Relaxed point defects in Sn4SF6 (R3)

Each is one defect in a periodic cell, named by the atoms that it adds and removes. Nearby atoms may have rearranged, and its site needn't be the most stable one. Unless it was free, the lattice is the bulk crystal's, which may come from another functional.

F in place of one S atom (F37S5Sn24, charge +1), loosely relaxed in r2SCAN+rVV10:
66
Lattice="0 10.0037 3.1828 -8.6635 5.0019 -3.1828 -8.6635 0 9.5485" pbc="T T T"
F -8.108 6.554 -1.989
F -5.668 5.435 -0.729
Sn -6.7 3.84 0.04
Sn -8.573 7.405 -0.034
Sn -4.342 7.562 0.029
Sn -2.204 3.795 0.107
Sn -6.541 11.336 0.164
F -8.594 5.098 0.379
F -7.588 13.837 1.23
F -12.01 6.243 1.263
F -3.298 6.248 1.435
F -3.731 9.103 1.434
F -5.922 7.297 1.472
F -9.784 7.628 2.193
F -1.805 2.436 2.344
F -5.864 4.676 2.312
F -1.152 7.769 2.347
F -9.81 12.197 2.414
F -6.166 10.109 2.469
Sn -4.44 2.505 3.1
Sn -10.844 13.806 3.146
Sn -8.628 2.473 3.217
Sn -10.909 6.15 3.154
Sn -8.62 9.949 3.155
Sn -12.87 9.992 3.241
Sn -2.153 6.182 3.267
Sn -4.244 10.077 3.307
Sn -6.493 6.37 3.384
S -12.944 7.484 4.062
S -4.204 7.589 4.259
F -3.815 4.099 4.449
F -1.587 9.682 4.421
F -6.033 2.223 4.502
F -12.433 4.086 4.525
F -7.523 8.727 4.542
F -10.267 9.563 4.528
F -8.039 11.479 4.522
F -10.443 12.602 5.351
F -14.827 5.094 5.497
F -9.878 2.805 5.552
F -6.112 5.088 5.577
F -9.987 7.046 5.617
F -14.154 10.352 5.569
F -5.498 10.324 5.695
Sn -8.678 4.98 6.31
Sn -13.056 12.53 6.305
Sn -12.948 5.025 6.426
Sn -15.121 8.708 6.43
Sn -6.544 1.355 6.496
Sn -10.87 8.729 6.485
Sn -6.55 8.713 6.536
S -8.685 10.025 7.309
F -11.908 11.286 7.63
F -7.544 3.744 7.723
F -10.293 4.647 7.707
F -8.11 6.529 7.695
F -14.615 12.162 7.734
F -10.032 2.099 8.77
F -10.477 7.49 8.774
F -5.687 9.664 8.812
F -14.276 9.644 8.918
Sn -8.583 7.452 9.639
Sn -10.92 11.217 9.592
S -8.625 4.926 10.512
S -13.03 12.557 10.519
Sn -8.679 10.021 12.521

F in place of one Sn atom (F37S6Sn23, charge +1), relaxed in r2SCAN+rVV10:
66
Lattice="0 10.0037 3.1828 -8.6635 5.0019 -3.1828 -8.6635 0 9.5485" pbc="T T T"
F -7.658 7.156 -1.739
F -5.553 5.239 -0.962
Sn -6.539 3.646 -0.009
Sn -8.55 7.526 0.08
Sn -4.36 7.478 0.098
Sn -2.217 3.683 0.224
S -8.72 4.943 0.468
F -7.278 12.865 1.041
F -11.738 6.309 1.257
F -6.827 10.205 1.347
F -3.314 6.175 1.389
F -6.041 7.087 1.406
F -3.855 9.04 1.47
F -10.136 12.502 1.889
F -1.697 2.525 2.126
F -1.135 7.653 2.246
F -5.816 4.516 2.436
F -9.929 8.091 2.721
Sn -4.424 2.449 3.123
Sn -11.061 13.926 3.135
Sn -8.878 10.082 3.242
Sn -8.495 2.632 3.331
Sn -10.78 6.267 3.257
Sn -12.953 9.92 3.289
Sn -2.28 6.148 3.435
Sn -6.666 6.179 3.369
Sn -4.684 9.807 3.447
S -12.943 7.388 4.096
S -4.496 7.344 4.2
F -3.819 4.005 4.429
F -7.462 8.977 4.352
F -6.011 2.119 4.471
F -2.772 9.949 4.461
F -12.118 4.16 4.564
F -8.139 11.783 4.582
F -10.401 9.859 4.773
F -14.62 4.894 5.303
F -14.089 10.284 5.332
F -6.179 4.908 5.559
F -9.85 7.285 5.76
F -5.358 10.119 5.821
F -10.557 12.683 5.798
F -9.603 2.922 5.915
Sn -12.902 5.236 6.4
Sn -12.606 12.543 6.432
Sn -8.679 5.005 6.521
Sn -15.017 8.659 6.455
Sn -6.598 1.077 6.567
Sn -6.646 8.638 6.63
Sn -10.838 8.871 6.653
S -8.648 10.177 7.307
F -7.607 3.733 7.859
F -10.295 4.867 7.89
F -11.661 11.329 7.861
F -15.465 12.189 7.972
F -8.024 6.822 8.235
F -5.678 9.546 8.638
F -14.159 9.995 8.586
F -9.925 2.191 8.663
F -10.449 7.668 9.106
Sn -14.699 11.548 9.712
Sn -10.462 11.154 9.908
Sn -8.773 7.182 10.079
F -8.183 9.031 10.056
S -12.767 12.62 10.496
S -8.627 4.883 10.659

F in place of one Sn atom (F37S6Sn23, charge -1), loosely relaxed in r2SCAN+rVV10:
66
Lattice="0 10.0037 3.1828 -8.6635 5.0019 -3.1828 -8.6635 0 9.5485" pbc="T T T"
F -8.369 6.634 -2.001
F -5.632 5.283 -0.826
Sn -4.371 7.343 -0.072
Sn -6.479 3.582 0.038
Sn -8.611 7.431 0.003
S -8.599 4.946 0.847
F -3.379 6.077 1.308
F -3.822 8.992 1.296
F -7.478 13.343 1.347
F -5.986 7.115 1.365
F -11.992 6.214 1.493
F -6.226 10.21 1.888
F -1.436 7.896 2.32
F -9.82 7.873 2.424
F -5.647 4.604 2.537
F -10.056 12.106 2.55
F -1.939 2.399 2.72
Sn -4.376 10.034 3.083
Sn -8.743 10.088 3.061
Sn -4.306 2.454 3.163
Sn -2.33 6.186 3.186
Sn -12.904 10.036 3.225
Sn -8.521 2.516 3.257
Sn -10.807 6.263 3.314
Sn -6.574 6.262 3.343
Sn -10.885 13.849 3.337
S -4.401 7.524 4.097
S -12.946 7.565 4.177
F -12.277 4.105 4.43
F -7.467 8.889 4.374
F -3.706 4.05 4.529
F -1.721 9.583 4.491
F -10.287 9.726 4.535
F -8.055 11.595 4.491
F -5.95 2.203 4.586
F -14.727 5.041 5.284
F -6.111 5.017 5.534
F -10.399 12.647 5.501
F -9.862 7.218 5.625
F -14.17 10.354 5.551
F -9.773 2.677 5.709
F -5.511 10.281 5.774
Sn -12.94 12.668 6.118
Sn -12.877 4.998 6.396
Sn -6.597 8.652 6.381
Sn -8.799 4.94 6.462
Sn -10.844 8.848 6.481
Sn -6.533 1.323 6.567
Sn -15.134 8.821 6.561
S -8.635 10.019 7.248
F -10.64 4.727 7.338
F -11.87 11.367 7.405
F -14.512 12.358 7.497
S -17.087 10.309 7.794
F -7.715 3.783 7.957
F -8.289 6.48 7.965
F -14.002 9.795 8.604
F -5.718 9.654 8.8
F -10.571 7.569 8.941
Sn -15.089 11.384 9.41
Sn -10.968 11.05 9.471
Sn -8.641 7.699 9.701
F -9.521 4.466 9.916
S -13.042 12.483 10.381
F -10.537 11.095 11.785
Sn -8.873 9.971 12.598

F in place of one Sn atom (F37S6Sn23, charge -3), relaxed in r2SCAN+rVV10:
66
Lattice="0 10.0037 3.1828 -8.6635 5.0019 -3.1828 -8.6635 0 9.5485" pbc="T T T"
F -8.522 6.62 -1.891
F -5.626 5.481 -0.8
Sn -8.771 7.445 0.11
Sn -6.72 11.5 0.079
Sn -6.476 3.809 0.156
S -8.692 5.015 0.985
F -4.095 2.259 1.088
F -3.175 6.615 1.073
F -5.697 7.66 1.375
F -12.036 5.969 1.451
F -7.69 13.774 1.466
F -5.362 4.936 2.05
F -6.4 10.551 2.136
F -9.816 7.552 2.411
F -9.9 11.97 2.431
F -1.249 7.849 2.571
F -2.12 11.162 2.565
F -2.121 2.397 2.831
Sn -2.242 6.037 2.929
Sn -8.64 9.972 2.878
Sn -8.125 2.417 3.124
Sn -4.172 10.508 3.115
Sn -6.287 6.431 3.182
Sn -0.212 9.894 3.19
Sn -12.917 10.144 3.151
Sn -4.323 2.5 3.382
Sn -10.933 6.082 3.363
Sn -10.782 13.592 3.444
S -4.139 7.232 4.21
S -12.965 7.49 4.166
F -7.978 11.415 4.188
F -7.312 8.812 4.34
F -10.271 9.713 4.307
F -1.745 9.576 4.655
F -12.266 3.934 4.8
F -3.198 4.174 4.843
F -6.275 1.838 4.864
F -9.13 2.934 4.98
F -5.918 4.761 5.111
F -9.987 7.222 5.48
F -10.118 12.511 5.542
F -5.365 10.439 5.739
F -14.616 4.963 5.792
F -14.327 10.503 5.8
Sn -8.589 4.977 6
F -14.258 14.488 6.005
Sn -6.445 8.728 6.31
Sn -10.826 8.937 6.308
Sn -15.442 8.871 6.419
Sn -12.956 12.565 6.418
Sn -12.75 5.004 6.7
Sn -6.527 1.181 6.852
F -10.249 4.25 7.014
S -8.543 9.979 7.111
F -7.444 3.869 7.447
F -8.031 6.636 7.519
F -14.571 12.338 7.703
F -11.962 11.217 7.838
F -10.459 7.621 8.371
F -14.494 9.75 8.881
Sn -13.004 7.819 9.277
Sn -8.611 7.458 9.415
Sn -10.842 11.467 9.713
S -8.861 5.093 10.227
F -11.952 9.494 10.197
S -13.092 12.484 10.611

F in place of one Sn atom (F37S6Sn23, charge -2, atomic moments summing to 0.7 μB), loosely relaxed in r2SCAN+rVV10:
66
Lattice="0 10.0037 3.1828 -8.6635 5.0019 -3.1828 -8.6635 0 9.5485" pbc="T T T"
F -8.468 6.653 -1.87
F -5.741 5.396 -0.755
Sn -6.571 3.7 0.09
Sn -8.672 7.48 0.104
S -8.722 4.954 0.926
F -5.916 7.295 1.207
F -3.299 6.188 1.258
F -3.761 9.079 1.278
F -7.68 13.612 1.385
F -11.919 6.154 1.472
F -6.284 10.124 1.9
F -5.679 4.761 2.274
F -9.86 7.829 2.513
F -1.371 7.897 2.508
F -2.166 10.984 2.472
F -10.111 12.056 2.583
F -1.993 2.565 2.755
Sn -8.807 10.073 3.07
Sn -4.342 10.141 3.074
Sn -4.305 2.418 3.243
Sn -2.398 6.18 3.208
Sn -6.564 6.402 3.21
Sn -0.282 9.951 3.167
Sn -8.485 2.488 3.264
Sn -10.73 6.128 3.371
Sn -10.977 13.769 3.415
S -4.386 7.595 4.041
S -12.82 7.32 4.259
F -7.48 8.965 4.416
F -12.336 4.04 4.536
F -10.354 9.798 4.525
F -8.109 11.607 4.478
F -3.745 3.958 4.641
F -1.785 9.59 4.645
F -5.903 2.191 4.714
F -6.122 5.125 4.966
F -14.863 4.894 5.284
F -9.746 7.29 5.514
F -10.407 12.589 5.644
F -9.832 2.775 5.765
F -5.499 10.286 5.904
F -14.165 10.408 5.938
Sn -12.995 12.535 6.242
Sn -13.01 4.997 6.429
Sn -6.605 8.639 6.396
Sn -15.453 8.784 6.35
Sn -10.836 8.811 6.431
Sn -4.611 4.847 6.464
Sn -8.839 4.877 6.53
Sn -6.501 1.258 6.656
F -6.509 4.044 7.217
F -10.788 5.091 7.181
S -8.641 10.015 7.262
F -11.905 11.271 7.574
F -14.534 12.324 7.694
S -17.041 10.36 7.836
F -8.162 6.51 7.985
F -8.696 3.816 8.39
F -14.148 9.656 8.783
F -10.457 7.647 8.934
F -5.747 9.577 8.853
Sn -12.973 7.46 9.401
Sn -15.136 11.275 9.506
Sn -10.932 11.073 9.577
Sn -8.544 7.676 9.748
S -13.043 12.411 10.476

S in place of one F atom (F35S7Sn24, charge -1), loosely relaxed in r2SCAN+rVV10:
66
Lattice="0 10.0037 3.1828 -8.6635 5.0019 -3.1828 -8.6635 0 9.5485" pbc="T T T"
F -8.387 6.613 -1.998
F -5.774 5.417 -1.128
Sn -1.854 3.475 0.137
Sn -6.431 3.838 0.112
Sn -8.524 7.533 0.11
Sn -6.493 11.361 0.077
S -8.65 5.077 0.912
S -3.473 5.292 1.149
F -3.783 8.887 1.334
F -11.962 6.358 1.412
F -6.034 6.991 1.366
F -7.592 13.493 1.552
F -1.376 7.699 2.074
F -6.092 10.057 2.222
F -9.766 7.909 2.309
F -1.834 2.724 2.673
F -10.029 12.146 2.732
F -5.993 4.488 2.875
Sn -8.68 10.226 3.122
Sn -4.411 2.621 3.165
Sn -2.158 6.064 3.208
Sn -10.813 6.336 3.25
Sn -4.229 9.903 3.193
Sn -8.637 2.616 3.307
Sn -12.919 10.122 3.306
Sn -6.63 6.387 3.412
Sn -10.888 13.917 3.354
S -4.318 7.43 4.084
S -12.937 7.626 4.141
F -12.371 4.132 4.409
F -1.643 9.539 4.433
F -3.775 4.185 4.547
F -7.529 8.926 4.474
F -10.274 9.756 4.507
F -8.002 11.727 4.54
F -6.006 2.259 4.592
F -14.685 5.129 5.502
F -10.487 12.723 5.474
F -9.884 2.676 5.603
F -9.883 7.226 5.6
F -14.17 10.374 5.619
F -5.491 10.364 5.616
F -6.198 5.145 5.716
Sn -13.093 12.636 6.194
Sn -12.81 5.002 6.392
Sn -8.663 4.976 6.379
Sn -6.558 8.781 6.42
Sn -10.847 8.854 6.468
Sn -6.509 1.408 6.569
Sn -15.1 8.772 6.569
S -8.648 10.091 7.263
F -11.94 11.367 7.413
F -8.12 6.557 7.693
F -14.624 12.341 7.657
F -7.588 3.774 7.793
F -10.266 4.597 7.778
F -9.848 1.346 8.226
F -14.195 9.792 8.627
F -10.544 7.482 8.694
F -5.683 9.747 8.813
Sn -13.026 7.34 9.43
Sn -10.959 11.014 9.45
Sn -17.288 14.86 9.489
Sn -8.678 7.516 9.643
S -12.938 12.536 10.424
S -8.55 5.06 10.518

Sn in place of one F atom (F35S6Sn25, charge +1), loosely relaxed in r2SCAN+rVV10:
66
Lattice="0 10.0037 3.1828 -8.6635 5.0019 -3.1828 -8.6635 0 9.5485" pbc="T T T"
F -8.13 6.471 -1.879
F -5.603 5.382 -0.815
Sn -8.71 7.346 0.046
Sn -6.544 3.733 0.073
Sn -2.274 3.754 0.062
Sn -9.574 10.518 0.084
Sn -6.486 11.505 0.1
S -8.711 4.918 0.955
F -11.925 6.208 1.232
F -6.337 7.377 1.198
F -3.916 9.275 1.195
F -7.612 13.734 1.374
Sn -3.449 6.224 2.046
F -1.957 2.504 2.193
F -5.335 5.041 2.345
F -6.246 10.277 2.307
F -1.031 7.532 2.395
F -9.878 7.748 2.409
F -9.899 11.981 2.535
Sn -4.409 2.423 3.115
Sn -0.084 9.934 3.126
Sn -12.906 10.006 3.108
Sn -10.947 6.169 3.246
Sn -4.329 10.101 3.154
Sn -8.559 2.478 3.284
Sn -6.745 6.445 3.344
Sn -8.681 9.954 3.264
Sn -10.88 13.649 3.286
S -4.458 7.566 3.935
S -13.039 7.552 4.1
F -3.689 4.001 4.477
F -12.444 4.065 4.51
F -1.673 9.553 4.522
F -5.985 2.158 4.583
F -7.466 8.584 4.614
F -10.409 9.652 4.579
F -8.001 11.546 4.555
F -6.135 5.144 5.347
F -9.854 2.789 5.49
F -14.857 5.029 5.59
F -10.072 7.069 5.562
F -10.436 12.504 5.554
F -14.159 10.336 5.667
F -5.473 10.292 5.69
Sn -8.729 4.997 6.257
Sn -12.995 12.496 6.276
Sn -12.931 5.033 6.406
Sn -15.147 8.675 6.399
Sn -6.578 1.311 6.527
Sn -10.917 8.746 6.502
Sn -6.477 8.691 6.59
S -8.667 9.961 7.281
F -7.537 3.827 7.64
F -10.328 4.579 7.631
F -8.205 6.584 7.634
F -11.943 11.203 7.674
F -14.618 12.248 7.651
F -10.014 2.086 8.847
F -14.525 9.717 8.793
F -5.656 9.654 8.837
F -10.573 7.506 8.852
Sn -13.295 7.614 9.345
Sn -8.63 7.545 9.57
Sn -10.846 11.171 9.556
S -8.731 4.98 10.343
S -12.915 12.542 10.447

Sn in place of one F atom (F35S6Sn25, charge +3), loosely relaxed in r2SCAN+rVV10:
66
Lattice="0 10.0037 3.1828 -8.6635 5.0019 -3.1828 -8.6635 0 9.5485" pbc="T T T"
F -8.088 6.501 -1.933
F -5.591 5.36 -1.001
Sn -6.548 3.767 -0.045
Sn -8.559 7.367 0.011
Sn -9.255 10.707 0.028
Sn -2.24 3.716 0.147
Sn -6.336 11.366 0.171
S -8.685 4.976 0.867
F -11.986 6.243 1.206
F -7.553 13.628 1.219
F -5.507 7.01 1.292
F -3.617 8.919 1.336
F -6.067 10.095 2.133
F -1.763 2.546 2.267
F -0.845 7.594 2.334
F -9.905 7.845 2.268
F -9.854 12.023 2.539
Sn -3.852 5.887 2.572
F -5.737 4.875 2.681
Sn -4.491 2.34 3.048
Sn -10.937 6.271 3.17
Sn -4.224 9.952 3.165
Sn -12.964 10.134 3.201
Sn -10.853 13.712 3.234
Sn -8.636 2.565 3.258
Sn -8.679 10.024 3.261
Sn -7.027 6.415 3.677
S -13.053 7.636 3.973
S -4.664 7.551 4.21
F -3.757 4.396 4.296
F -1.655 9.518 4.417
F -6.047 2.23 4.474
F -12.425 4.083 4.494
F -10.392 9.744 4.514
F -8.017 11.577 4.583
F -7.594 8.674 4.669
F -14.268 10.362 5.385
F -14.849 5.086 5.457
F -6.283 5.265 5.476
F -10.073 7.169 5.477
F -10.52 12.583 5.51
F -9.88 2.838 5.598
F -5.483 10.36 5.73
Sn -15.156 8.693 6.225
Sn -8.903 5.002 6.289
Sn -12.98 12.545 6.312
Sn -12.977 5.082 6.385
Sn -10.903 8.835 6.415
Sn -6.592 1.363 6.481
Sn -6.549 8.771 6.676
S -8.749 10.062 7.317
F -7.676 3.777 7.628
F -8.318 6.615 7.591
F -10.441 4.626 7.713
F -11.883 11.244 7.655
F -14.606 12.098 7.746
F -10.025 2.084 8.798
F -5.646 9.729 8.767
F -14.136 9.63 8.921
F -10.561 7.563 9.022
Sn -13.009 7.733 9.207
Sn -8.548 7.58 9.544
Sn -10.8 11.161 9.558
S -8.66 5.011 10.307
S -12.978 12.548 10.456
Sn -8.712 9.967 12.602

Sn in place of one F atom (F35S6Sn25, charge -1), loosely relaxed in r2SCAN+rVV10:
66
Lattice="0 10.0037 3.1828 -8.6635 5.0019 -3.1828 -8.6635 0 9.5485" pbc="T T T"
F -8.271 6.486 -2.022
F -5.966 5.182 -1.383
Sn -6.499 3.518 -0.136
Sn -8.54 7.374 -0.009
Sn -6.552 11.248 0.123
S -8.578 4.933 0.861
F -7.785 13.51 0.998
F -3.739 8.795 1.11
Sn -4.108 4.88 1.223
F -6.058 6.966 1.312
F -11.802 6.248 1.543
F -1.359 7.515 2.066
F -6.043 9.789 2.188
F -1.826 2.407 2.443
F -9.768 7.923 2.474
F -10.037 12.121 2.847
F -6.03 4.573 3.031
Sn -4.145 9.746 3.031
Sn -8.685 10.269 3.134
Sn -2.214 5.859 3.245
Sn -4.325 2.463 3.298
Sn -6.681 6.507 3.328
Sn -8.644 2.67 3.36
Sn -10.727 6.332 3.425
Sn -12.833 10.105 3.381
Sn -10.9 13.916 3.384
S -4.287 7.364 4.033
S -12.944 7.582 4.201
F -12.452 4.13 4.51
F -7.595 8.922 4.538
F -1.656 9.495 4.461
F -10.259 9.795 4.543
F -6.055 2.21 4.657
F -3.724 4.09 4.669
F -8.078 11.666 4.703
F -14.839 5.068 5.471
F -5.484 10.379 5.5
F -9.916 2.842 5.611
F -10.543 12.767 5.599
F -9.882 7.289 5.651
F -14.026 10.297 5.701
F -6.121 5.292 5.815
Sn -8.437 5.102 6.268
Sn -13.122 12.648 6.31
Sn -6.556 8.851 6.418
Sn -13.012 5.007 6.488
Sn -14.959 8.643 6.541
Sn -10.826 8.932 6.505
Sn -6.563 1.402 6.622
S -8.662 10.117 7.373
F -10.161 4.782 7.606
F -11.939 11.373 7.625
F -7.486 3.854 7.688
F -8.045 6.641 7.69
F -14.725 12.305 7.727
F -14.262 9.759 8.534
F -9.907 2.215 8.587
F -10.547 7.467 8.726
F -5.692 9.73 8.905
Sn -12.941 7.278 9.197
Sn -10.507 3.93 9.482
Sn -10.931 11.214 9.546
Sn -8.663 7.54 9.685
S -8.481 4.983 10.435
S -13.034 12.501 10.454
Sn -8.794 9.897 12.564

Sn in place of one F atom (F35S6Sn25, charge +2, atomic moments summing to 0.7 μB), loosely relaxed in r2SCAN+rVV10:
66
Lattice="0 10.0037 3.1828 -8.6635 5.0019 -3.1828 -8.6635 0 9.5485" pbc="T T T"
F -8.117 6.475 -1.879
F -5.609 5.418 -0.79
Sn -8.721 7.349 0.04
Sn -2.25 3.734 0.093
Sn -6.541 3.752 0.059
Sn -9.389 10.582 0.07
Sn -6.435 11.458 0.165
S -8.701 4.954 0.929
F -11.944 6.21 1.226
F -6.299 7.405 1.223
F -3.851 9.213 1.274
F -7.545 13.683 1.319
Sn -3.449 6.228 2.149
F -1.944 2.474 2.193
F -6.203 10.286 2.295
F -5.331 5.064 2.367
F -1.032 7.537 2.358
F -9.869 7.73 2.385
F -9.874 11.996 2.525
Sn -4.427 2.418 3.114
Sn -10.96 6.159 3.224
Sn -8.698 9.957 3.25
Sn -4.315 10.104 3.219
Sn -8.596 2.47 3.273
Sn -10.88 13.651 3.278
Sn -6.753 6.447 3.405
S -4.477 7.591 4.007
S -13.056 7.55 4.067
F -3.696 4.037 4.43
F -12.462 4.07 4.537
F -1.658 9.539 4.507
F -10.391 9.634 4.548
F -6.009 2.152 4.556
F -7.512 8.608 4.583
F -8.031 11.515 4.551
F -6.158 5.144 5.329
F -9.875 2.785 5.491
F -10.473 12.501 5.541
F -14.863 5.068 5.566
F -10.089 7.053 5.563
F -14.179 10.351 5.634
F -5.492 10.3 5.656
Sn -8.77 4.986 6.258
Sn -4.25 5.015 6.262
Sn -15.126 8.659 6.324
Sn -13.027 12.497 6.312
Sn -12.954 5.061 6.405
Sn -6.594 1.298 6.504
Sn -10.933 8.738 6.477
Sn -6.491 8.699 6.573
S -8.702 9.956 7.28
F -7.545 3.802 7.638
F -10.348 4.553 7.649
F -8.217 6.581 7.608
F -11.961 11.192 7.693
F -14.643 12.201 7.735
F -10.022 2.062 8.85
F -10.575 7.525 8.836
F -5.68 9.639 8.815
F -14.405 9.668 8.891
Sn -13.316 7.682 9.379
Sn -8.623 7.579 9.519
Sn -10.837 11.16 9.548
S -8.691 4.991 10.317
S -12.971 12.547 10.474
Sn -8.732 9.946 12.666

Sn in place of one F atom (F35S6Sn25, charge +4, atomic moments summing to 0.8 μB), loosely relaxed in r2SCAN+rVV10:
66
Lattice="0 10.0037 3.1828 -8.6635 5.0019 -3.1828 -8.6635 0 9.5485" pbc="T T T"
F -8.189 6.543 -1.869
F -5.703 5.447 -1.15
Sn -6.52 3.865 -0.055
Sn -9.15 10.726 0.029
Sn -8.662 7.377 0.112
Sn -2.243 3.843 0.242
Sn -6.32 11.464 0.168
S -8.73 4.961 0.876
F -4.399 6.525 1.012
F -3.689 9.135 1.135
F -12.039 6.094 1.211
F -7.596 13.627 1.24
F -9.976 7.779 2.135
F -6.105 10.214 2.12
F -1.823 2.631 2.313
F -0.937 7.58 2.389
F -9.855 11.944 2.402
F -5.552 4.921 2.641
Sn -3.575 5.717 2.81
Sn -4.522 2.234 3.068
Sn -4.207 9.994 3.086
Sn -8.593 2.575 3.223
Sn -10.96 6.227 3.165
Sn -8.621 10.01 3.217
Sn -10.858 13.608 3.211
Sn -13.014 10.098 3.326
Sn -6.977 6.318 3.675
S -13.095 7.595 4.01
S -4.654 7.528 4.057
F -10.382 9.78 4.408
F -6.071 2.092 4.488
F -12.459 4.104 4.529
F -3.811 4.26 4.463
F -1.723 9.524 4.454
F -8.017 11.579 4.499
F -7.55 8.616 4.617
F -10.043 7.239 5.397
F -9.871 2.918 5.487
F -14.886 5.114 5.493
F -6.298 5.247 5.486
F -14.306 10.329 5.455
F -10.504 12.524 5.573
F -5.466 10.287 5.663
Sn -15.196 8.636 6.249
Sn -8.937 5.044 6.341
Sn -10.849 8.918 6.308
Sn -13.008 5.173 6.404
Sn -12.982 12.56 6.358
Sn -6.645 1.294 6.507
Sn -6.552 8.72 6.636
S -8.707 10.057 7.264
F -7.738 3.789 7.653
F -8.383 6.699 7.652
F -10.481 4.623 7.771
F -11.96 11.231 7.777
F -14.666 12.214 7.761
F -5.72 9.619 8.842
F -10.145 2.158 8.948
F -14.351 9.71 8.893
Sn -12.853 7.885 8.982
F -10.673 7.478 9.123
Sn -8.612 7.654 9.598
Sn -10.76 11.277 9.579
S -8.665 5.064 10.324
S -12.975 12.615 10.533
Sn -8.756 10.017 12.676

Sn in place of one F atom (F35S6Sn25, charge -2, atomic moments summing to 0.6 μB), loosely relaxed in r2SCAN+rVV10:
66
Lattice="0 10.0037 3.1828 -8.6635 5.0019 -3.1828 -8.6635 0 9.5485" pbc="T T T"
F -8.319 6.451 -2.014
F -5.908 5.187 -1.396
Sn -6.323 3.547 -0.071
Sn -8.493 7.353 0.067
Sn -6.565 11.296 0.075
S -8.506 4.933 0.87
Sn -3.867 4.873 1.084
F -7.742 13.469 1.109
F -3.737 8.779 1.194
F -6.106 6.933 1.371
F -11.957 6.23 1.645
F -1.368 7.585 2.115
F -6.064 9.801 2.185
F -9.725 7.879 2.371
F -1.852 2.285 2.752
F -10.058 12.165 2.857
F -6.008 4.452 3.03
Sn -4.193 9.743 3.079
Sn -8.681 10.333 3.094
Sn -2.178 5.878 3.243
Sn -4.332 2.523 3.296
Sn -8.67 2.702 3.357
Sn -10.746 6.357 3.408
Sn -6.659 6.39 3.356
Sn -12.876 10.129 3.396
Sn -10.854 14.004 3.352
S -4.307 7.344 4.069
S -12.929 7.627 4.257
F -12.449 4.2 4.437
F -1.629 9.482 4.401
F -7.613 8.92 4.46
F -10.265 9.78 4.479
F -6.037 2.252 4.693
F -3.723 4.089 4.691
F -8.099 11.694 4.681
F -9.98 2.776 5.519
F -14.773 5.137 5.489
F -5.531 10.369 5.507
F -10.539 12.87 5.542
F -9.88 7.311 5.692
F -14.077 10.361 5.668
F -6.172 5.153 5.854
Sn -13.169 12.748 6.216
Sn -8.552 5.06 6.369
Sn -6.619 8.832 6.357
Sn -12.937 5.003 6.495
Sn -10.849 8.977 6.478
Sn -15.007 8.772 6.644
Sn -6.557 1.47 6.653
S -8.662 10.148 7.305
F -11.993 11.463 7.421
F -8.081 6.637 7.717
F -14.721 12.408 7.684
F -7.573 3.849 7.807
F -10.175 4.643 7.76
F -10.046 1.825 8.131
F -14.142 9.872 8.517
F -10.575 7.5 8.713
F -5.79 9.762 8.925
Sn -12.885 7.292 9.217
Sn -11.024 11.124 9.426
Sn -10.24 3.52 9.608
Sn -8.674 7.616 9.68
S -13.038 12.519 10.405
S -8.442 5.197 10.536
Sn -8.69 9.814 12.565

Sn in place of one S atom (F36S5Sn25, charge -2), loosely relaxed in r2SCAN+rVV10:
66
Lattice="0 10.0037 3.1828 -8.6635 5.0019 -3.1828 -8.6635 0 9.5485" pbc="T T T"
Sn -8.716 5.038 -3.098
F -8.114 6.658 -1.748
F -5.389 5.27 -0.86
Sn -6.396 3.674 0.113
Sn -2.214 3.892 0.117
Sn -8.622 7.688 0.16
Sn -6.554 11.289 0.155
F -3.153 6.361 1.217
F -3.703 9.161 1.165
F -5.937 7.197 1.341
Sn -8.622 5.06 1.373
F -11.913 6.29 1.354
F -7.569 13.749 1.4
F -6.077 10.066 2.212
F -1.871 2.762 2.375
F -1.095 7.902 2.448
F -10.142 12.088 2.514
F -5.389 4.699 2.628
F -9.99 7.977 2.597
Sn -8.813 10.081 3.017
Sn -4.31 2.565 3.128
Sn -8.591 2.485 3.18
Sn -2.193 6.294 3.21
Sn -4.217 10.107 3.189
Sn -10.846 6.186 3.277
Sn -6.588 6.278 3.329
Sn -13.012 9.929 3.287
Sn -11.013 13.768 3.447
S -4.199 7.647 3.937
S -13.126 7.529 4.169
F -7.619 8.795 4.267
F -8.11 11.575 4.438
F -5.942 2.098 4.485
F -12.414 3.967 4.47
F -10.303 9.785 4.509
F -3.697 4.018 4.574
F -1.652 9.706 4.668
F -5.536 10.248 5.283
F -14.803 5 5.545
F -9.913 2.869 5.565
F -6.221 4.809 5.565
F -9.909 7.148 5.574
F -14.3 10.288 5.564
F -10.57 12.363 5.661
Sn -6.437 8.535 6.087
Sn -8.712 4.961 6.215
Sn -13.062 12.449 6.294
Sn -6.559 1.258 6.428
Sn -12.89 4.969 6.377
Sn -15.31 8.656 6.39
Sn -10.757 8.832 6.477
S -8.484 9.784 7.187
F -7.708 3.696 7.643
F -10.299 4.694 7.647
F -8.024 6.5 7.591
F -11.958 11.169 7.718
F -14.677 12.142 7.697
F -10.448 7.544 8.615
F -14.371 9.619 8.785
F -9.994 2.179 8.877
F -5.575 9.587 8.888
Sn -8.522 7.54 9.441
Sn -13.059 7.554 9.443
Sn -10.862 11.21 9.593
S -8.677 5.088 10.4
S -12.95 12.491 10.405
